Relaxed structures from a DFT study of Al on Si's site in SiO2 (P3221)

They can include metastable forms, forms that only their symmetry keeps from distorting, and reference structures, such as a clean host or a free molecule. Many lattices were held, and may come from another functional. Learned potentials proposed many of the starting structures, and made any amorphous part.

A supercell with the defect (1 Al, 96 O and 47 Si atoms, net moment 1 μB), relaxed in HSE06:
144
Lattice="-12.2981 4.2602 0 -2.4596 -12.7805 0 7.3788 4.2602 10.8321" pbc="T T T"
Si -6.067 -10.535 0.006
Si -8.484 -6.273 0.026
Si -10.993 -2.002 0.014
Si -6.081 -1.998 0.007
Si -8.538 2.232 0.024
Al -13.382 -6.096 0.075
O -11.785 -5.984 0.62
O -7.004 -6.011 0.609
O -2.146 -6.019 0.603
O -11.998 2.493 0.618
O -4.618 -10.314 0.662
O -4.624 -1.775 0.653
O -9.544 -1.739 0.664
O -7.089 2.5 0.659
O -2.15 -11.068 1.208
O -9.397 -6.796 1.248
O -4.575 -6.752 1.181
O -11.996 -2.508 1.17
O -7.086 -2.494 1.168
O -2.163 -2.494 1.166
O -9.554 1.732 1.167
O -4.626 1.749 1.155
Si -3.61 -10.821 1.821
Si -10.893 -6.532 1.813
Si -6.041 -6.514 1.803
Si -1.167 -6.527 1.781
Si -3.621 -2.267 1.816
Si -8.538 -2.249 1.819
Si -11.013 2.003 1.8
Si -6.07 2.004 1.812
O -11.477 -7.914 2.424
O -6.574 -7.892 2.442
O -1.692 -7.915 2.413
O -9.049 -3.632 2.462
O -4.125 -3.648 2.474
O 0.75 -3.627 2.451
O -6.595 0.627 2.458
O -1.697 0.593 2.477
O -1.11 -5.41 2.949
O 1.363 -1.117 2.935
O -3.549 -9.683 2.975
O -10.847 -5.462 3.03
O -6.001 -5.399 2.972
O -3.57 -1.154 2.982
O -8.469 -1.128 2.977
O -5.988 3.128 2.963
Si -7.51 -8.51 3.602
Si -2.61 -8.53 3.591
Si -9.957 -4.273 3.634
Si -5.069 -4.264 3.63
Si -0.173 -4.275 3.604
Si -7.532 0.012 3.619
Si -2.633 -0.018 3.634
Si -9.99 4.285 3.568
O -3.538 -7.38 4.233
O 1.375 1.17 4.211
O -8.446 -7.374 4.253
O -10.925 -3.152 4.266
O -6.002 -3.124 4.283
O -1.108 -3.149 4.275
O -3.565 1.125 4.276
O -8.459 1.159 4.261
O 0.777 -4.903 4.745
O -1.666 -9.122 4.759
O -8.995 -4.853 4.797
O -4.15 -4.894 4.8
O -6.594 -0.615 4.771
O -1.71 -0.65 4.8
O -4.11 3.646 4.759
O -9.092 3.661 4.753
Si -8.522 -6.261 5.417
Si -3.612 -6.284 5.412
Si 1.303 -6.273 5.405
Si -6.083 -1.989 5.428
Si -1.173 -2.029 5.433
Si -8.545 2.299 5.402
Si -3.627 2.26 5.421
Si 1.305 2.267 5.391
O -9.537 -1.762 6.039
O -7.089 2.605 6.02
O -7.065 -6.049 6.072
O -2.166 -6.029 6.071
O 0.279 -1.777 6.077
O -4.625 -1.74 6.071
O -2.178 2.479 6.087
O 2.755 2.497 6.052
O 0.295 1.759 6.544
O -4.609 -6.816 6.57
O 0.304 -6.755 6.577
O -7.079 -2.471 6.603
O -2.181 -2.538 6.595
O 2.759 -2.471 6.567
O -4.656 1.784 6.568
O -7.081 6.023 6.566
Si -6.067 -6.591 7.209
Si -1.147 -6.514 7.226
Si -8.55 -2.234 7.225
Si -3.621 -2.22 7.231
Si 1.309 -2.249 7.228
Si -6.122 2.038 7.182
Si -1.145 1.993 7.226
Si 3.761 2.004 7.212
O -6.723 0.659 7.735
O -1.656 -7.891 7.883
O -9.05 -3.624 7.868
O -4.2 -3.575 7.915
O 0.81 -3.634 7.88
O -1.63 0.614 7.901
O 3.247 0.629 7.874
O -4.143 4.826 7.863
O -5.977 -5.475 8.382
O -1.079 -5.383 8.376
O 3.777 -5.37 8.376
O -3.528 -1.112 8.386
O 1.373 -1.123 8.381
O -6.038 3.104 8.393
O -1.064 3.124 8.375
O 3.833 3.13 8.364
Si 2.31 -8.517 9.018
Si -5.058 -4.342 9.022
Si -0.129 -4.258 9.034
Si 2.304 0.017 9.033
Si -7.578 0.062 8.973
Si -5.09 4.234 9.034
Si -0.137 4.262 9.032
Si -2.575 0.001 9.059
O -6.068 -3.158 9.636
O 3.77 -3.056 9.615
O 1.369 -7.39 9.673
O -1.068 -3.125 9.686
O -3.511 1.148 9.684
O 1.359 1.161 9.662
O -6.015 5.39 9.666
O -1.084 5.404 9.669
O -6.577 -0.477 10.082
O -4.158 -4.897 10.218
O 0.799 -4.892 10.191
O -1.66 -0.64 10.22
O 3.227 -0.581 10.215
O -4.152 3.63 10.198
O 5.707 3.631 10.171
O 0.784 3.653 10.207
Si 3.761 -1.98 10.816
Si 6.213 2.251 10.825
